Relaxed structures: Co6SnTeSe

In Co6SnTeSe, the spins of the Co atoms were started parallel, alternating in sign from one plane of Co to the next, or absent. Indices refer to the conventional cell of the ordered crystal (I4mm). The atoms, the lattice and the sizes of the moments relaxed in each state.

Co6SnTeSe (I4mm), spins ferromagnetic, relaxed in PBEsol:
{"group": "I4mm", "cell": {"a": 3.695, "c": 18.062}, "sites": [["Co", "2a", 0, 0, 0.0048], ["Co", "2a", 0, 0, 0.6954], ["Co", "4b", 0, 0.5, 0.1002], ["Co", "4b", 0, 0.5, 0.3997], ["Se", "2a", 0, 0, 0.8261], ["Sn", "2a", 0, 0, 0.4966], ["Te", "2a", 0, 0, 0.2002]]}

Co6SnTeSe (I4mm), spins ferromagnetic, relaxed in r2SCAN (doubtful):
{"group": "I4mm", "cell": {"a": 3.735, "c": 18.849}, "sites": [["Co", "2a", 0, 0, 0.0037], ["Co", "2a", 0, 0, 0.6957], ["Co", "4b", 0, 0.5, 0.0984], ["Co", "4b", 0, 0.5, 0.4014], ["Se", "2a", 0, 0, 0.8305], ["Sn", "2a", 0, 0, 0.4929], ["Te", "2a", 0, 0, 0.2003]]}

Co6SnTeSe (I4mm), no spin, relaxed in PBEsol (doubtful):
{"group": "I4mm", "cell": {"a": 3.678, "c": 18.033}, "sites": [["Co", "2a", 0, 0, 0.0031], ["Co", "2a", 0, 0, 0.6954], ["Co", "4b", 0, 0.5, 0.1007], ["Co", "4b", 0, 0.5, 0.4001], ["Se", "2a", 0, 0, 0.8256], ["Sn", "2a", 0, 0, 0.4981], ["Te", "2a", 0, 0, 0.199]]}

Co6SnTeSe (I4mm), no spin, relaxed in r2SCAN:
{"group": "I4mm", "cell": {"a": 3.698, "c": 18.167}, "sites": [["Co", "2a", 0, 0, 0.0025], ["Co", "2a", 0, 0, 0.6958], ["Co", "4b", 0, 0.5, 0.0996], ["Co", "4b", 0, 0.5, 0.4017], ["Se", "2a", 0, 0, 0.8264], ["Sn", "2a", 0, 0, 0.4988], ["Te", "2a", 0, 0, 0.1967]]}
